Relaxed structures from a DFT study of CCHO adsorbed on Mo(111)

They can include metastable forms and reference structures, such as a clean host or a free molecule. Learned potentials proposed many of the starting structures, and made any amorphous part.

A slab (C2HMo84O), relaxed in rev-vdW-DF2 with the first 42 atoms held:
88
Lattice="11.7814 0 0 -5.8907 10.203 0 0 0 25" pbc="T T F"
Mo 9.257 0.486 6
Mo 1.683 1.943 6
Mo 5.891 3.401 6
Mo -1.683 4.859 6
Mo 2.525 6.316 6
Mo 6.732 7.774 6
Mo -0.841 9.231 6
Mo 6.732 0.972 6.909
Mo -0.841 2.429 6.909
Mo 3.366 3.887 6.909
Mo 7.574 5.344 6.909
Mo 0 6.802 6.909
Mo 4.208 8.26 6.909
Mo -3.366 9.717 6.909
Mo 0 0 7.818
Mo 4.208 1.458 7.818
Mo 8.415 2.915 7.818
Mo 0.842 4.373 7.818
Mo 5.049 5.83 7.818
Mo -2.525 7.288 7.818
Mo 1.683 8.745 7.818
Mo 9.257 0.486 8.727
Mo 1.683 1.943 8.727
Mo 5.891 3.401 8.727
Mo -1.683 4.859 8.727
Mo 2.525 6.316 8.727
Mo 6.732 7.774 8.727
Mo -0.841 9.231 8.727
Mo 6.732 0.972 9.636
Mo -0.841 2.429 9.636
Mo 3.366 3.887 9.636
Mo 7.574 5.344 9.636
Mo 0 6.802 9.636
Mo 4.208 8.26 9.636
Mo -3.366 9.717 9.636
Mo 0 0 10.545
Mo 4.208 1.458 10.545
Mo 8.415 2.915 10.545
Mo 0.842 4.373 10.545
Mo 5.049 5.83 10.545
Mo -2.525 7.288 10.545
Mo 1.683 8.745 10.545
Mo 9.26 0.491 11.446
Mo 1.675 1.942 11.466
Mo 5.896 3.397 11.466
Mo -1.682 4.854 11.47
Mo 2.526 6.316 11.46
Mo 6.731 7.776 11.471
Mo -0.847 9.23 11.464
Mo 6.734 0.963 12.393
Mo -0.84 2.428 12.398
Mo 3.362 3.877 12.395
Mo 7.57 5.339 12.406
Mo -0.008 6.793 12.404
Mo 4.208 8.261 12.393
Mo -3.368 9.709 12.407
Mo 11.768 0.008 13.304
Mo 4.197 1.449 13.287
Mo 8.426 2.905 13.302
Mo 0.842 4.383 13.295
Mo 5.045 5.824 13.284
Mo -2.531 7.282 13.301
Mo 1.675 8.736 13.266
Mo 9.236 0.465 14.244
Mo 1.678 1.918 14.285
Mo 5.889 3.405 14.278
Mo -1.722 4.853 14.296
Mo 2.498 6.334 14.258
Mo 6.741 7.78 14.293
Mo -0.829 9.206 14.272
Mo 6.668 0.957 15.004
Mo 3.359 3.879 15.007
Mo 7.546 5.337 15.037
Mo -0.008 6.803 15.033
Mo 4.207 8.195 15.004
Mo -3.366 9.698 15.038
Mo -0.761 2.526 15.078
Mo 4.193 1.459 15.747
Mo 5.044 5.812 15.748
Mo 8.4 2.819 15.762
Mo 0.877 4.407 15.766
Mo -2.537 7.284 15.753
Mo 1.748 8.817 15.822
Mo 5.795 10.19 15.767
C 9.838 1.169 16.241
C 9.356 0.558 17.414
O 2.6 9.759 17.418
H 9.671 0.898 18.414

A slab (C2HMo84O), relaxed in rev-vdW-DF2 with the first 42 atoms held:
88
Lattice="11.7814 0 0 -5.8907 10.203 0 0 0 25" pbc="T T F"
Mo 9.257 0.486 6
Mo 1.683 1.943 6
Mo 5.891 3.401 6
Mo -1.683 4.859 6
Mo 2.525 6.316 6
Mo 6.732 7.774 6
Mo -0.841 9.231 6
Mo 6.732 0.972 6.909
Mo -0.841 2.429 6.909
Mo 3.366 3.887 6.909
Mo 7.574 5.344 6.909
Mo 0 6.802 6.909
Mo 4.208 8.26 6.909
Mo -3.366 9.717 6.909
Mo 0 0 7.818
Mo 4.208 1.458 7.818
Mo 8.415 2.915 7.818
Mo 0.842 4.373 7.818
Mo 5.049 5.83 7.818
Mo -2.525 7.288 7.818
Mo 1.683 8.745 7.818
Mo 9.257 0.486 8.727
Mo 1.683 1.943 8.727
Mo 5.891 3.401 8.727
Mo -1.683 4.859 8.727
Mo 2.525 6.316 8.727
Mo 6.732 7.774 8.727
Mo -0.841 9.231 8.727
Mo 6.732 0.972 9.636
Mo -0.841 2.429 9.636
Mo 3.366 3.887 9.636
Mo 7.574 5.344 9.636
Mo 0 6.802 9.636
Mo 4.208 8.26 9.636
Mo -3.366 9.717 9.636
Mo 0 0 10.545
Mo 4.208 1.458 10.545
Mo 8.415 2.915 10.545
Mo 0.842 4.373 10.545
Mo 5.049 5.83 10.545
Mo -2.525 7.288 10.545
Mo 1.683 8.745 10.545
Mo 6.732 7.775 11.443
Mo 9.261 0.482 11.467
Mo 1.686 1.942 11.473
Mo 5.888 3.405 11.468
Mo -1.682 4.856 11.463
Mo 2.529 6.316 11.469
Mo -0.848 9.234 11.464
Mo 6.731 0.966 12.393
Mo -0.839 2.425 12.399
Mo 3.364 3.877 12.406
Mo 7.58 5.343 12.385
Mo 0.002 6.797 12.402
Mo 4.205 8.258 12.39
Mo -3.373 9.721 12.399
Mo 4.192 1.449 13.306
Mo 8.41 2.908 13.285
Mo 0.847 4.367 13.297
Mo 5.048 5.848 13.313
Mo -2.524 7.3 13.295
Mo 1.671 8.742 13.294
Mo -5.886 10.197 13.287
Mo 6.739 7.791 14.209
Mo 9.275 0.495 14.277
Mo 1.659 1.913 14.31
Mo 5.876 3.4 14.275
Mo -1.671 4.854 14.261
Mo 2.516 6.29 14.278
Mo -0.861 9.22 14.272
Mo 6.73 0.964 15.01
Mo -0.852 2.456 15.027
Mo 3.375 3.883 15.038
Mo 7.615 5.312 15.004
Mo -0.014 6.78 15.03
Mo 4.091 8.268 15.067
Mo -3.296 9.733 15.131
Mo 8.399 2.907 15.747
Mo 4.249 1.506 15.776
Mo 0.839 4.36 15.752
Mo 5.11 5.887 15.768
Mo -2.567 7.231 15.781
Mo 1.631 8.756 15.762
Mo 5.88 10.142 15.789
C 5.917 7.975 16.213
O -3.626 8.602 17
C 6.761 8.568 17.199
H 6.494 8.641 18.263

A slab (C2HMo84O), relaxed in rev-vdW-DF2 with the first 42 atoms held:
88
Lattice="11.7814 0 0 -5.8907 10.203 0 0 0 25" pbc="T T F"
Mo 9.257 0.486 6
Mo 1.683 1.943 6
Mo 5.891 3.401 6
Mo -1.683 4.859 6
Mo 2.525 6.316 6
Mo 6.732 7.774 6
Mo -0.841 9.231 6
Mo 6.732 0.972 6.909
Mo -0.841 2.429 6.909
Mo 3.366 3.887 6.909
Mo 7.574 5.344 6.909
Mo 0 6.802 6.909
Mo 4.208 8.26 6.909
Mo -3.366 9.717 6.909
Mo 0 0 7.818
Mo 4.208 1.458 7.818
Mo 8.415 2.915 7.818
Mo 0.842 4.373 7.818
Mo 5.049 5.83 7.818
Mo -2.525 7.288 7.818
Mo 1.683 8.745 7.818
Mo 9.257 0.486 8.727
Mo 1.683 1.943 8.727
Mo 5.891 3.401 8.727
Mo -1.683 4.859 8.727
Mo 2.525 6.316 8.727
Mo 6.732 7.774 8.727
Mo -0.841 9.231 8.727
Mo 6.732 0.972 9.636
Mo -0.841 2.429 9.636
Mo 3.366 3.887 9.636
Mo 7.574 5.344 9.636
Mo 0 6.802 9.636
Mo 4.208 8.26 9.636
Mo -3.366 9.717 9.636
Mo 0 0 10.545
Mo 4.208 1.458 10.545
Mo 8.415 2.915 10.545
Mo 0.842 4.373 10.545
Mo 5.049 5.83 10.545
Mo -2.525 7.288 10.545
Mo 1.683 8.745 10.545
Mo 9.255 0.49 11.443
Mo 1.68 1.94 11.466
Mo 5.895 3.397 11.468
Mo -1.683 4.857 11.468
Mo 2.525 6.318 11.458
Mo 6.729 7.78 11.47
Mo -0.845 9.235 11.47
Mo 6.727 0.974 12.397
Mo -0.845 2.429 12.391
Mo 3.372 3.873 12.39
Mo 7.566 5.343 12.403
Mo -0.005 6.798 12.401
Mo 4.205 8.255 12.387
Mo -3.363 9.711 12.406
Mo 11.762 0.011 13.316
Mo 4.218 1.451 13.307
Mo 8.414 2.908 13.284
Mo 0.84 4.373 13.288
Mo 5.048 5.826 13.286
Mo -2.532 7.285 13.298
Mo 1.663 8.751 13.293
Mo 9.229 0.493 14.209
Mo 2.515 6.299 14.248
Mo 1.705 1.92 14.271
Mo 5.93 3.387 14.301
Mo -1.721 4.849 14.281
Mo 6.733 7.788 14.288
Mo -0.84 9.228 14.284
Mo 3.368 3.875 15.008
Mo 7.545 5.37 15.029
Mo 0.008 6.794 15.023
Mo 4.179 8.205 15.003
Mo -3.377 9.694 15.044
Mo 6.657 0.93 15.131
Mo -0.767 2.503 15.066
Mo 5.037 5.818 15.747
Mo 11.686 0.013 15.768
Mo 4.147 1.477 15.775
Mo 8.441 2.863 15.791
Mo 0.871 4.398 15.761
Mo -2.534 7.281 15.75
Mo 1.737 8.711 15.782
C 9.761 1.145 16.213
O 7.614 0.244 16.994
C 8.726 1.088 17.196
H 8.89 1.302 18.262

A slab (C2HMo84O), relaxed in rev-vdW-DF2 with the first 42 atoms held:
88
Lattice="11.7814 0 0 -5.8907 10.203 0 0 0 25" pbc="T T F"
Mo 9.257 0.486 6
Mo 1.683 1.943 6
Mo 5.891 3.401 6
Mo -1.683 4.859 6
Mo 2.525 6.316 6
Mo 6.732 7.774 6
Mo -0.841 9.231 6
Mo 6.732 0.972 6.909
Mo -0.841 2.429 6.909
Mo 3.366 3.887 6.909
Mo 7.574 5.344 6.909
Mo 0 6.802 6.909
Mo 4.208 8.26 6.909
Mo -3.366 9.717 6.909
Mo 0 0 7.818
Mo 4.208 1.458 7.818
Mo 8.415 2.915 7.818
Mo 0.842 4.373 7.818
Mo 5.049 5.83 7.818
Mo -2.525 7.288 7.818
Mo 1.683 8.745 7.818
Mo 9.257 0.486 8.727
Mo 1.683 1.943 8.727
Mo 5.891 3.401 8.727
Mo -1.683 4.859 8.727
Mo 2.525 6.316 8.727
Mo 6.732 7.774 8.727
Mo -0.841 9.231 8.727
Mo 6.732 0.972 9.636
Mo -0.841 2.429 9.636
Mo 3.366 3.887 9.636
Mo 7.574 5.344 9.636
Mo 0 6.802 9.636
Mo 4.208 8.26 9.636
Mo -3.366 9.717 9.636
Mo 0 0 10.545
Mo 4.208 1.458 10.545
Mo 8.415 2.915 10.545
Mo 0.842 4.373 10.545
Mo 5.049 5.83 10.545
Mo -2.525 7.288 10.545
Mo 1.683 8.745 10.545
Mo 9.256 0.485 11.464
Mo 1.688 1.947 11.468
Mo 5.899 3.402 11.463
Mo -1.691 4.855 11.459
Mo 2.527 6.309 11.457
Mo 6.733 7.767 11.472
Mo -0.846 9.241 11.466
Mo 6.733 0.975 12.395
Mo -0.829 2.422 12.395
Mo 3.377 3.888 12.408
Mo 7.582 5.339 12.404
Mo -0.011 6.796 12.382
Mo 4.206 8.248 12.391
Mo -3.372 9.713 12.394
Mo 4.206 1.485 13.306
Mo 8.418 2.915 13.295
Mo 0.822 4.374 13.287
Mo 5.053 5.814 13.314
Mo -2.53 7.279 13.295
Mo 1.676 8.737 13.275
Mo 5.879 10.197 13.293
Mo 2.493 6.335 14.246
Mo 9.271 0.491 14.271
Mo 1.69 1.924 14.282
Mo 5.957 3.393 14.334
Mo -1.714 4.835 14.279
Mo 6.731 7.768 14.275
Mo -0.864 9.233 14.273
Mo 6.75 0.879 15.014
Mo -0.817 2.407 15.024
Mo -0.015 6.8 15.004
Mo 4.195 8.245 15.02
Mo -3.388 9.699 15.019
Mo 3.247 3.943 15.073
Mo 7.636 5.439 15.124
Mo 1.666 8.714 15.749
Mo 4.231 1.492 15.771
Mo 8.415 2.8 15.757
Mo 0.781 4.4 15.768
Mo 4.985 5.835 15.788
Mo -2.474 7.343 15.774
Mo 5.879 10.191 15.751
C 4.989 3.457 16.267
C 6.345 3.767 16.654
O 6.621 5.117 16.979
H 6.9 3.046 17.336

A slab (C2HMo84O), relaxed in rev-vdW-DF2 with the first 42 atoms held:
88
Lattice="11.7814 0 0 -5.8907 10.203 0 0 0 25" pbc="T T F"
Mo 9.257 0.486 6
Mo 1.683 1.943 6
Mo 5.891 3.401 6
Mo -1.683 4.859 6
Mo 2.525 6.316 6
Mo 6.732 7.774 6
Mo -0.841 9.231 6
Mo 6.732 0.972 6.909
Mo -0.841 2.429 6.909
Mo 3.366 3.887 6.909
Mo 7.574 5.344 6.909
Mo 0 6.802 6.909
Mo 4.208 8.26 6.909
Mo -3.366 9.717 6.909
Mo 0 0 7.818
Mo 4.208 1.458 7.818
Mo 8.415 2.915 7.818
Mo 0.842 4.373 7.818
Mo 5.049 5.83 7.818
Mo -2.525 7.288 7.818
Mo 1.683 8.745 7.818
Mo 9.257 0.486 8.727
Mo 1.683 1.943 8.727
Mo 5.891 3.401 8.727
Mo -1.683 4.859 8.727
Mo 2.525 6.316 8.727
Mo 6.732 7.774 8.727
Mo -0.841 9.231 8.727
Mo 6.732 0.972 9.636
Mo -0.841 2.429 9.636
Mo 3.366 3.887 9.636
Mo 7.574 5.344 9.636
Mo 0 6.802 9.636
Mo 4.208 8.26 9.636
Mo -3.366 9.717 9.636
Mo 0 0 10.545
Mo 4.208 1.458 10.545
Mo 8.415 2.915 10.545
Mo 0.842 4.373 10.545
Mo 5.049 5.83 10.545
Mo -2.525 7.288 10.545
Mo 1.683 8.745 10.545
Mo 9.257 0.492 11.468
Mo 1.679 1.942 11.469
Mo 5.89 3.406 11.457
Mo -1.677 4.855 11.465
Mo 2.52 6.311 11.467
Mo 6.734 7.785 11.467
Mo -0.842 9.228 11.465
Mo 6.733 0.968 12.397
Mo -0.845 2.423 12.399
Mo 3.362 3.884 12.4
Mo 7.576 5.345 12.391
Mo -0.001 6.803 12.406
Mo 4.203 8.259 12.398
Mo -3.363 9.716 12.403
Mo -0.008 0.014 13.304
Mo 4.215 1.452 13.256
Mo 8.399 2.919 13.29
Mo 0.833 4.348 13.306
Mo 5.045 5.836 13.284
Mo -2.527 7.284 13.284
Mo 1.683 8.745 13.294
Mo 9.256 0.462 14.275
Mo 1.737 1.934 14.301
Mo 5.885 3.381 14.259
Mo -1.665 4.884 14.273
Mo 2.504 6.323 14.281
Mo 6.714 7.775 14.27
Mo -0.829 9.258 14.278
Mo 6.728 0.977 15.028
Mo 3.417 3.938 15.009
Mo 7.574 5.351 15.003
Mo 0 6.824 15.03
Mo 4.208 8.256 15.034
Mo -3.32 9.631 15.027
Mo -0.972 2.44 15.065
Mo 5.055 5.846 15.749
Mo 11.762 0.027 15.781
Mo 4.181 1.522 15.821
Mo 8.352 2.943 15.766
Mo 0.852 4.301 15.771
Mo -2.537 7.275 15.755
Mo 1.678 8.746 15.75
C 0.763 2.151 16.279
C 1.866 1.341 16.704
H 1.647 0.196 16.98
O 2.951 1.704 17.418
